Relaxed structures from a DFT study of interstitial Al at the Si core of the basal 90° Shockley partial in SiC (P63mc)

They can include metastable forms and reference structures, such as a clean host or a free molecule. Learned potentials proposed many of the starting structures, and made any amorphous part.

The defect in the dipole's cell (AlC448Si448, charge +1), relaxed in r2SCAN:
897
Lattice="19.5527 -20.1928 -1.5565 17.7566 20.1928 1.5522 0 0 12.3107" pbc="T T T"
Si 8.974 -2.386 -0.183
C 8.89 -5.506 -0.062
C 17.59 -17.963 -0.014
Si 19.383 -17.34 -0.009
C 19.462 -15.447 -0.011
Si 15.948 -14.791 -0.012
Si 21.251 -14.821 -0.012
C 15.973 -12.903 -0.012
C 21.287 -12.918 -0.015
Si 14.209 -12.273 -0.013
Si 19.516 -12.285 -0.013
Si 24.856 -12.307 -0.023
C 14.205 -10.401 -0.012
C 19.522 -10.394 -0.012
C 24.867 -10.393 -0.019
Si 12.429 -9.789 -0.014
Si 17.743 -9.764 -0.011
Si 23.084 -9.754 -0.014
Si 28.435 -9.757 -0.025
C 12.41 -7.917 -0.018
C 17.717 -7.872 -0.009
C 23.074 -7.842 -0.01
C 28.443 -7.821 -0.027
Si 8.883 -7.354 -0.034
Si 14.168 -7.282 -0.011
Si 19.485 -7.241 -0.008
Si 24.855 -7.199 -0.011
Si 30.24 -7.206 -0.026
C 14.125 -5.406 -0.006
C 19.427 -5.352 -0.004
C 24.823 -5.286 -0.005
C 30.266 -5.285 -0.031
Si 10.643 -4.887 -0.017
Si 5.413 -4.813 -0.021
Si 15.868 -4.748 -0.002
Si 21.188 -4.708 -0.003
Si 32.093 -4.692 -0.017
Si 26.611 -4.624 0.014
C 10.652 -3.056 -0.006
C 5.497 -2.927 -0.018
C 15.765 -2.856 0.008
C 21.059 -2.814 0.006
C 32.178 -2.787 -0.019
Si 13.981 -2.253 0.008
Si 3.799 -2.238 0.011
Si 19.24 -2.197 0.008
Si 24.618 -2.113 0.036
Si 30.395 -2.116 -0.03
C 13.777 -0.365 0.034
C 19.016 -0.312 0.02
C 24.191 -0.25 0.032
C 36.012 -0.301 -0.003
Si 17.214 0.312 0.024
C 26.547 -2.702 0.074
C 4.064 -0.345 0.071
Si 5.939 0.244 0.123
Si 11.985 0.23 0.074
Si 27.11 0.567 0.501
Si 9.404 0.205 1.203
C 8.074 -3.029 1.365
C 8.967 2.097 1.414
C 20.245 -17.978 1.531
C 22.127 -15.463 1.528
C 16.814 -15.429 1.526
Si 18.594 -14.805 1.526
Si 23.926 -14.848 1.52
C 13.327 -12.882 1.527
C 18.627 -12.91 1.526
C 23.957 -12.936 1.519
Si 16.862 -12.278 1.526
Si 22.182 -12.293 1.524
C 11.55 -10.409 1.526
C 16.861 -10.396 1.526
C 22.192 -10.393 1.525
C 27.542 -10.405 1.515
Si 9.772 -9.807 1.525
Si 15.085 -9.774 1.527
Si 20.408 -9.761 1.528
Si 25.761 -9.755 1.521
C 9.764 -7.944 1.513
C 15.06 -7.893 1.527
C 20.387 -7.862 1.53
C 25.762 -7.831 1.524
Si 11.528 -7.325 1.527
Si 16.82 -7.256 1.53
Si 22.162 -7.227 1.53
Si 27.551 -7.194 1.521
C 6.259 -5.458 1.517
C 11.507 -5.465 1.531
C 16.765 -5.372 1.535
C 22.108 -5.332 1.534
C 27.559 -5.277 1.521
Si 8.031 -4.878 1.459
Si 13.238 -4.787 1.533
Si 18.516 -4.727 1.537
Si 23.878 -4.68 1.533
Si 29.391 -4.665 1.523
C 2.9 -2.872 1.541
C 13.163 -2.896 1.546
C 18.395 -2.833 1.546
C 23.746 -2.785 1.543
C 29.46 -2.763 1.527
Si 6.377 -2.358 1.527
Si 11.393 -2.31 1.529
Si 21.906 -2.175 1.546
Si 33.126 -2.175 1.527
C 1.358 -0.316 1.548
C 33.355 -0.279 1.519
Si 35.172 0.339 1.533
Si 29.96 0.406 1.519
Si 25.01 0.552 1.501
C 3.361 2.196 1.55
C 30.098 2.29 1.549
Si 5.189 2.799 1.544
Si 10.75 2.759 1.517
Si 31.877 2.901 1.539
C 5.253 4.7 1.534
C 10.687 4.662 1.532
C 16.064 4.714 1.548
C 31.927 4.782 1.541
Si 7.06 5.311 1.507
Si 12.468 5.318 1.542
Si 17.833 5.357 1.55
Si 28.427 5.465 1.545
C 7.08 7.234 1.524
C 12.444 7.229 1.541
C 17.798 7.252 1.547
C 23.116 7.286 1.55
C 28.427 7.324 1.542
Si 10.655 7.856 1.537
Si 16.013 7.871 1.545
Si 21.338 7.89 1.548
Si 26.65 7.921 1.547
C 10.659 9.775 1.538
C 16.009 9.765 1.544
C 21.329 9.766 1.545
C 26.644 9.777 1.538
Si 14.233 10.402 1.542
Si 19.559 10.397 1.545
Si 24.866 10.383 1.541
C 24.866 12.249 1.536
C 14.257 12.31 1.544
C 19.575 12.286 1.544
Si 16.047 12.929 1.545
Si 21.35 12.899 1.542
C 16.105 14.824 1.548
C 21.395 14.78 1.543
Si 17.901 15.45 1.549
Si 16.595 -2.216 1.55
Si 27.658 -2.129 1.566
C 11.152 -0.42 1.595
C 16.375 -0.33 1.572
C 21.642 -0.293 1.559
Si 3.163 0.304 1.566
Si 14.557 0.286 1.592
Si 19.855 0.329 1.558
C 14.375 2.18 1.556
C 19.708 2.223 1.554
C 24.89 2.411 1.571
Si 16.144 2.824 1.554
Si 21.448 2.871 1.556
Si 26.64 3.029 1.588
C 21.389 4.753 1.554
C 26.659 4.867 1.572
Si 23.136 5.412 1.557
C 18.016 17.348 1.557
Si 16.27 17.995 1.553
C 28.215 -0.266 1.694
C 6.749 -0.522 1.759
C 8.279 -0.527 2.474
Si 8.809 -2.357 2.908
Si 8.883 -7.341 3.047
C 8.879 -5.481 3.022
Si 26.613 -4.641 3.04
C 26.552 -2.712 3.003
Si 24.64 -2.124 3.046
C 24.309 -0.239 3.049
Si 7.944 2.721 2.972
C 7.956 4.645 3.026
C 17.594 -17.96 3.063
Si 19.384 -17.337 3.068
C 19.462 -15.444 3.066
Si 15.963 -14.774 3.066
Si 21.25 -14.819 3.065
C 15.982 -12.893 3.066
C 21.286 -12.918 3.063
Si 14.214 -12.272 3.067
Si 19.516 -12.285 3.065
Si 24.858 -12.311 3.056
C 14.208 -10.402 3.066
C 19.52 -10.394 3.066
C 24.868 -10.398 3.06
Si 12.432 -9.794 3.065
Si 17.742 -9.765 3.067
Si 23.084 -9.758 3.064
Si 28.437 -9.764 3.056
C 12.416 -7.927 3.061
C 17.715 -7.874 3.069
C 23.072 -7.847 3.067
C 28.448 -7.838 3.058
Si 14.17 -7.283 3.065
Si 19.483 -7.243 3.07
Si 24.854 -7.206 3.064
Si 30.241 -7.211 3.067
C 14.128 -5.407 3.067
C 19.424 -5.354 3.075
C 24.822 -5.294 3.064
C 30.269 -5.291 3.074
Si 5.414 -4.819 3.066
Si 10.617 -4.832 3.052
Si 15.867 -4.746 3.075
Si 21.184 -4.711 3.074
Si 32.096 -4.695 3.068
C 5.502 -2.941 3.074
C 10.574 -2.937 3.059
C 15.761 -2.854 3.086
C 21.056 -2.817 3.082
C 32.185 -2.79 3.076
Si 3.793 -2.248 3.08
Si 13.971 -2.247 3.091
Si 19.242 -2.199 3.086
Si 30.405 -2.117 3.079
C 13.689 -0.365 3.147
C 3.979 -0.349 3.11
C 19.028 -0.314 3.096
C 36.028 -0.301 3.068
C 30.761 -0.228 3.063
Si 5.771 0.242 3.146
Si 0.524 0.323 3.09
Si 17.229 0.313 3.1
Si 22.495 0.358 3.075
Si 32.563 0.372 3.072
C 6.073 2.133 3.067
C 11.658 2.122 3.089
C 17.061 2.206 3.092
C 22.336 2.249 3.097
C 32.723 2.261 3.074
C 27.533 2.38 3.114
Si 2.499 2.833 3.092
Si 13.447 2.784 3.095
Si 18.814 2.845 3.092
Si 24.045 2.947 3.114
Si 34.503 2.875 3.076
Si 29.301 3 3.08
C 13.375 4.683 3.084
C 18.737 4.731 3.09
C 24.022 4.811 3.108
C 29.303 4.847 3.079
Si 9.76 5.281 3.065
Si 15.154 5.337 3.087
Si 20.495 5.376 3.093
Si 31.078 5.44 3.08
Si 25.771 5.462 3.104
C 9.759 7.21 3.074
C 15.122 7.24 3.084
C 20.463 7.262 3.088
C 25.767 7.319 3.09
Si 7.98 7.865 3.066
Si 13.333 7.861 3.082
Si 18.682 7.879 3.086
Si 23.99 7.907 3.09
Si 29.313 7.924 3.08
C 13.334 9.768 3.081
C 18.674 9.765 3.084
C 23.983 9.77 3.082
Si 11.556 10.419 3.077
Si 16.901 10.399 3.083
Si 22.211 10.391 3.083
C 11.573 12.345 3.077
C 16.924 12.297 3.082
C 22.219 12.27 3.081
Si 18.705 12.917 3.084
Si 23.992 12.868 3.075
Si 13.373 12.951 3.08
C 18.762 14.807 3.085
C 13.419 14.853 3.081
Si 20.547 15.427 3.084
Si 15.232 15.467 3.085
C 15.338 17.368 3.089
Si 18.926 17.98 3.093
Si 11.813 0.221 3.191
Si 27.7 0.562 3.235
Si 8.341 0.215 4.295
C 8.06 -3.008 4.498
C 26.781 -0.276 4.545
C 8.796 2.083 4.504
C 20.242 -17.976 4.607
C 22.126 -15.461 4.603
C 16.818 -15.427 4.605
Si 18.596 -14.804 4.606
Si 23.925 -14.846 4.596
C 13.329 -12.881 4.606
C 18.629 -12.909 4.605
C 23.957 -12.935 4.596
Si 16.863 -12.277 4.607
Si 22.182 -12.294 4.601
C 11.55 -10.413 4.604
C 16.861 -10.396 4.607
C 22.191 -10.395 4.603
C 27.541 -10.407 4.595
Si 9.774 -9.809 4.6
Si 15.085 -9.773 4.606
Si 20.408 -9.761 4.605
Si 25.761 -9.756 4.598
C 9.765 -7.947 4.585
C 15.06 -7.891 4.606
C 20.387 -7.861 4.608
C 25.76 -7.833 4.602
Si 11.527 -7.323 4.591
Si 16.82 -7.256 4.609
Si 22.162 -7.227 4.607
Si 27.548 -7.193 4.592
C 6.26 -5.464 4.598
C 11.505 -5.459 4.585
C 16.765 -5.372 4.613
C 22.111 -5.329 4.609
C 27.539 -5.269 4.585
Si 8.022 -4.869 4.558
Si 13.244 -4.798 4.607
Si 18.516 -4.727 4.615
Si 23.884 -4.677 4.601
Si 29.346 -4.618 4.6
C 2.901 -2.866 4.621
C 13.177 -2.918 4.619
C 18.397 -2.835 4.624
C 23.769 -2.772 4.597
C 29.341 -2.631 4.609
Si 11.411 -2.364 4.63
Si 6.38 -2.299 4.61
Si 16.598 -2.217 4.625
Si 21.923 -2.179 4.611
Si 33.167 -2.173 4.597
Si 27.339 -2.115 4.582
C 1.371 -0.316 4.64
C 16.391 -0.331 4.635
C 21.68 -0.295 4.62
C 33.411 -0.279 4.589
Si 14.583 0.288 4.648
Si 19.873 0.328 4.628
Si 35.196 0.34 4.606
Si 25.064 0.401 4.611
Si 30.033 0.56 4.597
C 3.376 2.191 4.634
C 14.391 2.182 4.629
C 19.712 2.221 4.633
C 24.956 2.293 4.63
C 30.168 2.407 4.612
Si 10.681 2.687 4.601
Si 5.208 2.784 4.628
Si 16.152 2.827 4.629
Si 21.453 2.866 4.635
Si 31.922 2.95 4.614
Si 26.662 2.998 4.642
C 10.655 4.622 4.611
C 5.261 4.691 4.615
C 16.068 4.716 4.626
C 21.391 4.749 4.634
C 26.664 4.842 4.632
C 31.952 4.817 4.618
Si 7.067 5.297 4.587
Si 12.451 5.297 4.619
Si 17.835 5.358 4.627
Si 23.137 5.414 4.641
Si 28.43 5.458 4.624
C 7.083 7.226 4.602
C 12.437 7.217 4.618
C 17.799 7.252 4.625
C 23.116 7.286 4.632
C 28.428 7.319 4.62
Si 10.654 7.854 4.613
Si 16.013 7.871 4.623
Si 21.338 7.89 4.628
Si 26.651 7.915 4.628
C 10.661 9.771 4.614
C 16.01 9.766 4.621
C 21.329 9.765 4.623
C 26.644 9.772 4.618
Si 14.233 10.404 4.618
Si 19.559 10.396 4.623
Si 24.869 10.384 4.619
C 14.258 12.31 4.617
C 19.575 12.285 4.622
C 24.868 12.253 4.613
Si 16.047 12.929 4.62
Si 21.35 12.897 4.621
C 16.107 14.824 4.62
C 21.394 14.778 4.622
Si 17.903 15.45 4.624
C 18.021 17.348 4.629
Si 16.276 17.995 4.625
C 6.596 -0.402 4.688
Si 3.19 0.299 4.667
C 11.02 -0.534 4.84
C 9.48 -0.554 5.516
Si 27.837 0.552 5.766
Si 8.973 -2.386 5.973
C 17.596 -17.962 6.143
Si 19.386 -17.338 6.147
C 19.464 -15.446 6.145
Si 15.951 -14.79 6.143
Si 21.252 -14.821 6.144
C 15.975 -12.902 6.144
C 21.288 -12.918 6.142
Si 14.212 -12.27 6.144
Si 19.517 -12.285 6.144
Si 24.856 -12.307 6.135
C 14.206 -10.4 6.144
C 19.522 -10.394 6.145
C 24.867 -10.393 6.14
Si 12.43 -9.79 6.142
Si 17.743 -9.764 6.145
Si 23.081 -9.758 6.142
Si 28.435 -9.758 6.135
C 12.41 -7.918 6.138
C 17.717 -7.872 6.147
C 23.068 -7.851 6.145
C 28.446 -7.824 6.136
Si 8.883 -7.354 6.122
Si 14.169 -7.282 6.145
Si 19.485 -7.242 6.148
Si 24.846 -7.211 6.14
Si 30.246 -7.216 6.125
C 8.89 -5.506 6.094
C 14.125 -5.406 6.15
C 24.803 -5.311 6.144
C 30.284 -5.308 6.111
Si 10.643 -4.887 6.139
Si 5.413 -4.813 6.135
Si 26.581 -4.656 6.105
Si 32.108 -4.693 6.13
C 10.651 -3.056 6.15
C 5.496 -2.927 6.138
C 26.458 -2.782 6.058
C 32.226 -2.792 6.114
Si 24.635 -2.151 6.147
Si 30.457 -2.109 6.125
C 36.027 -0.301 6.15
C 30.837 -0.217 6.095
Si 32.602 0.375 6.124
C 11.685 2.123 6.145
C 27.555 2.345 6.133
Si 7.955 2.725 6.091
C 7.96 4.648 6.125
Si 9.76 5.285 6.145
Si 7.981 7.865 6.144
C 19.428 -5.352 6.152
Si 15.868 -4.748 6.154
Si 21.189 -4.708 6.15
C 15.765 -2.858 6.164
C 21.068 -2.813 6.155
Si 13.981 -2.253 6.164
Si 3.798 -2.238 6.166
Si 19.248 -2.199 6.161
C 13.776 -0.366 6.189
C 4.062 -0.345 6.227
C 19.035 -0.314 6.169
C 24.29 -0.264 6.158
Si 11.985 0.23 6.23
Si 0.515 0.325 6.168
Si 17.223 0.312 6.177
Si 22.492 0.35 6.162
C 6.103 2.142 6.184
C 17.059 2.205 6.171
C 22.352 2.242 6.171
C 32.731 2.265 6.151
Si 2.495 2.836 6.167
Si 13.459 2.796 6.158
Si 18.814 2.843 6.171
Si 24.077 2.912 6.169
Si 34.508 2.878 6.157
Si 29.303 2.999 6.155
C 13.38 4.69 6.159
C 18.736 4.73 6.168
C 24.036 4.782 6.172
C 29.307 4.846 6.162
Si 15.157 5.34 6.161
Si 20.495 5.373 6.17
Si 25.789 5.424 6.183
Si 31.08 5.441 6.158
C 9.761 7.213 6.151
C 15.124 7.241 6.161
C 20.462 7.26 6.166
C 25.774 7.294 6.169
Si 13.335 7.86 6.156
Si 18.681 7.879 6.164
Si 23.996 7.898 6.167
Si 29.313 7.92 6.16
C 13.337 9.765 6.156
C 18.674 9.765 6.162
C 23.987 9.764 6.16
Si 11.56 10.411 6.153
Si 16.901 10.399 6.161
Si 22.213 10.387 6.161
C 11.582 12.326 6.151
C 16.923 12.298 6.16
C 22.22 12.266 6.159
Si 13.377 12.946 6.156
Si 18.705 12.918 6.161
Si 23.993 12.864 6.154
C 13.432 14.846 6.155
C 18.761 14.808 6.163
Si 20.547 15.429 6.163
Si 15.241 15.465 6.159
C 15.364 17.362 6.159
Si 18.926 17.98 6.173
Si 5.938 0.245 6.279
C 28.357 -0.39 7.169
Al 27.792 -2.409 7.444
Si 9.403 0.205 7.359
C 8.073 -3.029 7.52
Si 8.031 -4.878 7.614
Si 29.988 0.394 7.618
C 8.967 2.097 7.57
C 20.243 -17.978 7.689
C 22.126 -15.463 7.684
C 16.813 -15.431 7.682
Si 18.593 -14.806 7.682
Si 23.926 -14.848 7.677
C 13.329 -12.882 7.682
C 18.627 -12.91 7.682
C 23.957 -12.935 7.675
Si 16.861 -12.278 7.682
Si 22.182 -12.293 7.681
C 11.55 -10.414 7.681
C 16.861 -10.396 7.683
C 22.192 -10.391 7.683
C 27.541 -10.403 7.673
Si 9.773 -9.81 7.678
Si 15.085 -9.774 7.683
Si 20.409 -9.76 7.684
Si 25.764 -9.748 7.677
C 9.764 -7.946 7.667
C 15.061 -7.893 7.683
C 20.389 -7.86 7.687
C 25.766 -7.818 7.68
Si 11.528 -7.325 7.682
Si 16.821 -7.256 7.687
Si 22.163 -7.225 7.684
Si 27.554 -7.17 7.676
C 6.259 -5.458 7.672
C 11.507 -5.465 7.686
C 16.766 -5.371 7.691
C 22.111 -5.328 7.689
C 27.568 -5.213 7.665
Si 13.238 -4.787 7.688
Si 18.518 -4.726 7.693
Si 23.88 -4.673 7.682
Si 29.463 -4.677 7.677
C 2.898 -2.872 7.697
C 13.163 -2.897 7.702
C 18.401 -2.833 7.7
C 23.761 -2.776 7.692
C 29.663 -2.833 7.674
Si 6.376 -2.358 7.683
Si 11.392 -2.31 7.684
Si 16.598 -2.216 7.705
Si 21.917 -2.177 7.697
Si 33.148 -2.177 7.68
C 1.356 -0.316 7.707
C 16.378 -0.331 7.723
C 21.675 -0.293 7.708
C 33.401 -0.281 7.674
Si 3.162 0.304 7.723
Si 14.559 0.286 7.745
Si 19.871 0.329 7.707
Si 35.193 0.338 7.69
Si 24.968 0.455 7.723
C 3.361 2.196 7.706
C 14.375 2.179 7.71
C 19.717 2.221 7.708
C 24.949 2.312 7.719
C 30.092 2.297 7.691
Si 5.188 2.799 7.7
Si 10.75 2.759 7.673
Si 16.145 2.824 7.708
Si 21.459 2.866 7.71
Si 26.706 2.894 7.735
Si 31.878 2.901 7.69
C 5.253 4.7 7.69
C 10.687 4.662 7.687
C 16.064 4.714 7.703
C 21.393 4.747 7.707
C 26.684 4.778 7.715
C 31.931 4.784 7.695
Si 7.06 5.311 7.663
Si 12.468 5.318 7.697
Si 17.832 5.357 7.704
Si 23.145 5.396 7.711
Si 28.431 5.449 7.703
C 7.08 7.234 7.68
C 12.444 7.229 7.697
C 17.797 7.251 7.702
C 23.119 7.273 7.704
C 28.426 7.313 7.698
Si 10.656 7.856 7.692
Si 16.012 7.871 7.701
Si 21.341 7.885 7.703
Si 26.653 7.911 7.702
C 10.66 9.776 7.693
C 16.009 9.766 7.699
C 21.332 9.762 7.7
C 26.645 9.77 7.694
Si 14.232 10.402 7.697
Si 19.56 10.395 7.7
Si 24.869 10.38 7.697
C 24.867 12.247 7.691
C 14.256 12.31 7.698
C 19.576 12.285 7.7
Si 16.046 12.929 7.699
Si 21.351 12.897 7.698
C 16.105 14.824 7.701
C 21.394 14.779 7.699
Si 17.902 15.449 7.703
C 18.02 17.346 7.709
Si 16.275 17.994 7.704
C 11.151 -0.42 7.751
C 6.748 -0.522 7.914
Si 26.991 -0.351 8.294
C 8.278 -0.527 8.629
Si 8.809 -2.358 9.063
Si 7.944 2.721 9.128
C 17.584 -17.962 9.219
Si 19.378 -17.338 9.223
C 19.459 -15.446 9.222
Si 15.959 -14.779 9.222
Si 21.248 -14.82 9.221
C 15.98 -12.896 9.222
C 21.285 -12.918 9.219
Si 14.212 -12.275 9.223
Si 19.515 -12.286 9.221
Si 24.858 -12.307 9.211
C 14.207 -10.404 9.222
C 19.521 -10.394 9.223
C 24.87 -10.391 9.215
Si 12.432 -9.795 9.219
Si 17.742 -9.765 9.223
Si 23.088 -9.75 9.219
Si 28.434 -9.754 9.212
C 12.416 -7.928 9.216
C 17.717 -7.873 9.225
C 23.081 -7.832 9.222
C 28.444 -7.817 9.216
Si 8.883 -7.341 9.201
Si 14.171 -7.283 9.22
Si 19.485 -7.241 9.226
Si 24.865 -7.185 9.218
Si 30.245 -7.212 9.23
C 8.879 -5.482 9.177
C 14.129 -5.407 9.223
C 19.428 -5.351 9.231
C 24.837 -5.252 9.218
C 30.279 -5.304 9.247
Si 5.413 -4.819 9.221
Si 10.617 -4.832 9.207
Si 15.867 -4.746 9.23
Si 21.19 -4.708 9.23
Si 32.105 -4.694 9.229
Si 26.623 -4.575 9.193
C 5.501 -2.941 9.229
C 10.574 -2.937 9.214
C 15.762 -2.853 9.24
C 21.067 -2.813 9.238
C 32.217 -2.794 9.244
C 26.536 -2.493 9.2
Si 3.792 -2.248 9.236
Si 13.972 -2.247 9.246
Si 19.247 -2.198 9.24
Si 24.598 -2.106 9.234
Si 30.441 -2.126 9.219
C 19.029 -0.313 9.242
C 36.024 -0.301 9.237
C 30.78 -0.242 9.169
Si 17.23 0.313 9.25
Si 32.565 0.364 9.2
C 6.073 2.133 9.223
C 11.658 2.122 9.244
C 17.061 2.206 9.245
C 32.717 2.257 9.228
Si 2.498 2.833 9.248
Si 13.447 2.784 9.249
Si 18.813 2.845 9.244
Si 34.498 2.873 9.23
Si 29.304 2.996 9.245
C 7.956 4.645 9.182
C 13.375 4.683 9.239
C 18.737 4.731 9.243
C 29.31 4.845 9.237
Si 9.76 5.282 9.221
Si 15.153 5.337 9.242
Si 20.495 5.375 9.244
Si 25.79 5.419 9.248
Si 31.08 5.44 9.235
C 9.759 7.212 9.229
C 15.122 7.24 9.24
C 20.462 7.261 9.241
C 25.774 7.29 9.238
Si 7.98 7.866 9.222
Si 13.333 7.862 9.237
Si 18.682 7.879 9.24
Si 23.997 7.896 9.24
Si 29.313 7.917 9.236
C 13.335 9.768 9.237
C 18.674 9.765 9.239
C 23.987 9.762 9.236
Si 11.557 10.419 9.233
Si 16.901 10.399 9.238
Si 22.214 10.387 9.238
C 11.574 12.343 9.235
C 16.923 12.297 9.238
C 22.22 12.267 9.236
Si 18.705 12.917 9.239
Si 23.992 12.867 9.23
Si 13.373 12.951 9.236
C 18.761 14.807 9.241
C 13.422 14.853 9.237
Si 20.546 15.427 9.24
Si 15.236 15.467 9.24
C 15.352 17.365 9.244
C 13.69 -0.365 9.301
C 3.979 -0.349 9.266
C 24.244 -0.244 9.287
Si 5.771 0.242 9.302
Si 11.814 0.221 9.346
Si 0.522 0.323 9.252
Si 22.462 0.36 9.269
C 22.342 2.248 9.254
C 27.555 2.379 9.344
Si 24.072 2.91 9.267
C 24.034 4.78 9.253
Si 18.924 17.98 9.25
Si 27.853 0.65 10.024
Si 8.341 0.215 10.45
C 23.957 -12.934 10.75
C 27.54 -10.403 10.748
C 9.765 -7.948 10.739
Si 11.527 -7.323 10.745
Si 27.543 -7.166 10.749
C 11.505 -5.459 10.739
C 27.53 -5.206 10.749
Si 8.022 -4.869 10.713
C 8.06 -3.008 10.653
Si 30.022 0.531 10.678
C 8.797 2.083 10.659
Si 7.067 5.298 10.743
C 20.238 -17.976 10.762
C 22.125 -15.462 10.758
C 16.812 -15.432 10.761
Si 18.592 -14.807 10.762
Si 23.925 -14.846 10.751
C 13.324 -12.89 10.761
C 18.626 -12.911 10.761
Si 16.861 -12.279 10.761
Si 22.182 -12.292 10.756
C 11.55 -10.411 10.758
C 16.86 -10.396 10.762
C 22.193 -10.389 10.757
Si 9.773 -9.809 10.753
Si 15.085 -9.773 10.761
Si 20.41 -9.759 10.76
Si 25.762 -9.748 10.754
C 15.06 -7.891 10.761
C 20.391 -7.858 10.763
C 25.762 -7.817 10.757
Si 16.82 -7.255 10.764
Si 22.167 -7.221 10.763
C 6.26 -5.464 10.753
C 16.765 -5.371 10.768
C 22.119 -5.323 10.767
Si 13.244 -4.798 10.762
Si 18.517 -4.726 10.77
Si 23.892 -4.665 10.771
Si 29.345 -4.596 10.756
C 2.9 -2.866 10.777
C 13.177 -2.918 10.773
C 18.398 -2.833 10.777
C 23.776 -2.767 10.787
C 29.341 -2.615 10.756
Si 11.412 -2.364 10.784
Si 6.381 -2.299 10.765
Si 16.598 -2.216 10.779
Si 21.913 -2.172 10.783
Si 33.152 -2.175 10.766
Si 27.366 -2.022 10.847
C 6.597 -0.402 10.844
C 1.37 -0.316 10.8
C 16.39 -0.33 10.787
C 21.63 -0.294 10.789
C 33.366 -0.278 10.758
Si 3.189 0.299 10.824
Si 14.583 0.288 10.801
Si 19.847 0.329 10.787
Si 35.172 0.34 10.769
Si 25.042 0.4 10.847
C 3.375 2.19 10.79
C 14.391 2.182 10.783
C 19.706 2.223 10.785
C 24.946 2.293 10.813
C 30.158 2.386 10.781
Si 10.681 2.687 10.756
Si 5.208 2.784 10.783
Si 16.152 2.827 10.783
Si 21.446 2.872 10.787
Si 31.91 2.941 10.773
Si 26.652 2.996 10.846
C 10.655 4.623 10.767
C 5.26 4.691 10.77
C 16.068 4.716 10.78
C 21.388 4.753 10.784
C 26.66 4.842 10.809
C 31.947 4.81 10.774
Si 12.451 5.298 10.774
Si 17.835 5.359 10.781
Si 23.137 5.413 10.782
Si 28.43 5.448 10.784
C 7.083 7.227 10.757
C 12.436 7.219 10.774
C 17.799 7.253 10.779
C 23.116 7.285 10.778
C 28.428 7.312 10.778
Si 10.653 7.858 10.769
Si 16.013 7.872 10.778
Si 21.339 7.889 10.779
Si 26.652 7.909 10.777
C 10.659 9.778 10.771
C 16.009 9.766 10.776
C 21.329 9.765 10.777
C 26.644 9.768 10.769
Si 14.233 10.405 10.774
Si 19.559 10.396 10.778
Si 24.869 10.382 10.773
C 14.257 12.312 10.775
C 19.575 12.285 10.778
C 24.868 12.251 10.768
Si 16.047 12.93 10.777
Si 21.35 12.897 10.776
C 16.105 14.825 10.779
C 21.393 14.777 10.777
Si 17.902 15.451 10.781
C 18.019 17.349 10.788
Si 16.273 17.995 10.786
C 11.021 -0.534 10.995
C 26.791 -0.221 11.195
C 9.481 -0.554 11.671
Si 7.955 2.725 12.246
C 30.691 -0.225 12.257
Si 0.508 0.325 12.324
Si 22.441 0.356 12.328
Si 32.529 0.372 12.286
C 6.104 2.142 12.339
C 11.685 2.123 12.3
C 17.056 2.206 12.327
C 22.328 2.251 12.325
C 32.714 2.258 12.31
Si 2.494 2.836 12.322
Si 13.46 2.796 12.313
Si 18.81 2.845 12.326
Si 24.041 2.948 12.328
Si 34.498 2.872 12.313
Si 29.271 2.952 12.333
C 7.96 4.648 12.28
C 13.38 4.69 12.314
C 18.735 4.731 12.322
C 24.021 4.81 12.32
C 29.295 4.819 12.323
Si 9.76 5.286 12.3
Si 15.157 5.34 12.317
Si 20.494 5.376 12.323
Si 31.069 5.428 12.313
Si 25.772 5.458 12.334
C 9.76 7.215 12.306
C 15.124 7.241 12.316
C 20.463 7.263 12.32
C 25.767 7.316 12.321
Si 7.98 7.867 12.299
Si 13.335 7.86 12.312
Si 18.682 7.88 12.319
Si 23.99 7.906 12.318
Si 29.313 7.922 12.314
C 13.337 9.766 12.312
C 18.674 9.765 12.317
C 23.983 9.769 12.313
Si 11.559 10.413 12.312
Si 16.9 10.4 12.316
Si 22.211 10.39 12.315
C 11.581 12.328 12.315
C 16.923 12.298 12.316
C 22.219 12.268 12.314
Si 13.377 12.947 12.316
Si 18.704 12.918 12.317
Si 23.993 12.864 12.309
C 13.43 14.847 12.32
C 18.76 14.809 12.319
Si 20.546 15.43 12.319
Si 15.238 15.466 12.32
C 15.354 17.366 12.327
Si 18.925 17.98 12.331
C 27.504 2.361 12.399
